Relaxed point defects in GeSi4As6O25 (R-3)

Each is one defect in a periodic cell, named by the atoms that it adds and removes. Nearby atoms may have rearranged, and its site needn't be the most stable one. Unless it was free, the lattice is the bulk crystal's, which may come from another functional.

One O vacancy (As18Ge3O74Si12), relaxed in r2SCAN:
107
Lattice="-4.0417 -2.3335 -8.561 12.1251 7.0004 0 16.1668 -4.667 8.561" pbc="T T T"
O 5.041 1.182 -6.461
As 1.822 -2.167 -6.124
As 5.315 -0.474 -6.093
As 9.104 2.671 -6.111
Si 4.089 2.351 -5.844
O 1.057 -0.734 -5.689
O 8.15 1.429 -5.567
O 6.858 -0.68 -5.531
O 2.727 -2.986 -4.966
O 4.087 -0.847 -4.989
O 6.834 3.945 -4.992
O 9.423 3.889 -4.992
Si 8.126 0.019 -4.561
Si 0.269 0.094 -4.419
O 12.184 2.321 -4.288
O 4.089 2.312 -4.239
Si 4.09 -2.334 -3.964
O -0.042 -1.444 -3.673
O 8.105 -1.445 -3.513
O 1.54 0.698 -3.499
O 9.426 0.722 -3.531
O 6.885 0.799 -3.508
O 14.942 0.751 -3.521
O 4.065 -3.774 -2.989
O 5.345 -1.646 -2.977
O 8.152 3.286 -2.962
O 9.388 5.419 -2.981
O 2.903 -1.615 -2.909
O 10.951 -1.584 -2.947
Si 8.101 -4.672 -2.678
Si 12.174 2.352 -2.685
Si 4.137 2.363 -2.639
As 6.89 -1.829 -2.411
As 10.347 -0.137 -2.411
As 15.235 1.996 -2.423
As 7.193 2.054 -2.42
As 10.935 5.211 -2.444
As 2.414 -0.157 -2.309
O 9.608 -4.45 -2.084
O 11.63 0.953 -2.053
O 13.664 2.602 -2.077
O 5.622 2.668 -2.063
O 11.236 3.553 -2.114
O 7.184 -3.482 -2.043
O 3.692 0.927 -1.981
O 19.691 0.93 -2.041
O 11.971 -5.399 -0.974
O 14.958 -0.987 -0.994
O 6.877 -0.945 -0.999
O 1.552 -0.563 -0.969
O 9.586 -0.558 -0.99
O 17.649 -0.591 -0.996
O 7.904 1.591 -0.985
O 15.962 1.559 -0.99
O 11.025 6.078 -1.04
Ge 8.117 0.025 0.018
Ge 16.188 -0.011 0.017
Ge 12.217 -6.94 0.093
O 16.417 -1.598 1.032
O 8.302 -1.537 1.033
O 22.783 0.549 0.999
O 6.641 0.619 1.039
O 14.731 0.559 1.038
O 17.432 0.944 1.038
O 9.345 0.989 1.049
O 12.394 5.442 1.03
O 13.421 -6.03 1.085
O 13.064 -3.53 2.066
O 10.642 -2.564 2.063
O 18.757 -2.594 2.121
O 4.6 -0.932 2.059
O 12.657 -0.912 2.109
O 20.768 -0.893 2.134
O 17.172 3.488 2.061
O 14.715 4.394 2.073
As 9.078 -2 2.434
As 17.18 -2.001 2.449
As 17.453 1.835 2.445
As 13.954 0.146 2.455
As 22.092 0.174 2.463
As 13.633 -5.163 2.57
Si 12.153 -2.373 2.669
Si 16.204 4.647 2.67
O 13.375 1.603 2.993
O 19.002 1.638 2.991
O 21.468 1.614 2.997
O 20.249 3.772 3.007
O 16.251 -3.255 3.066
O 9.34 -0.743 3.531
O 24.313 1.419 3.505
O 17.451 -0.762 3.553
O 14.906 -0.697 3.568
O 16.238 1.478 3.56
Si 20.247 2.333 3.994
O 12.121 -2.338 4.286
Si 16.195 0.015 4.594
Si 24.302 0.051 4.562
O 20.212 0.854 5.033
O 21.52 3.037 5.047
O 15.088 -3.923 5.068
O 16.186 -1.417 5.588
O 17.454 0.688 5.59
O 23.078 0.731 5.618
As 18.999 0.483 6.143
As 22.459 2.168 6.148
As 15.247 -2.641 6.179
O 19.291 -1.175 6.512
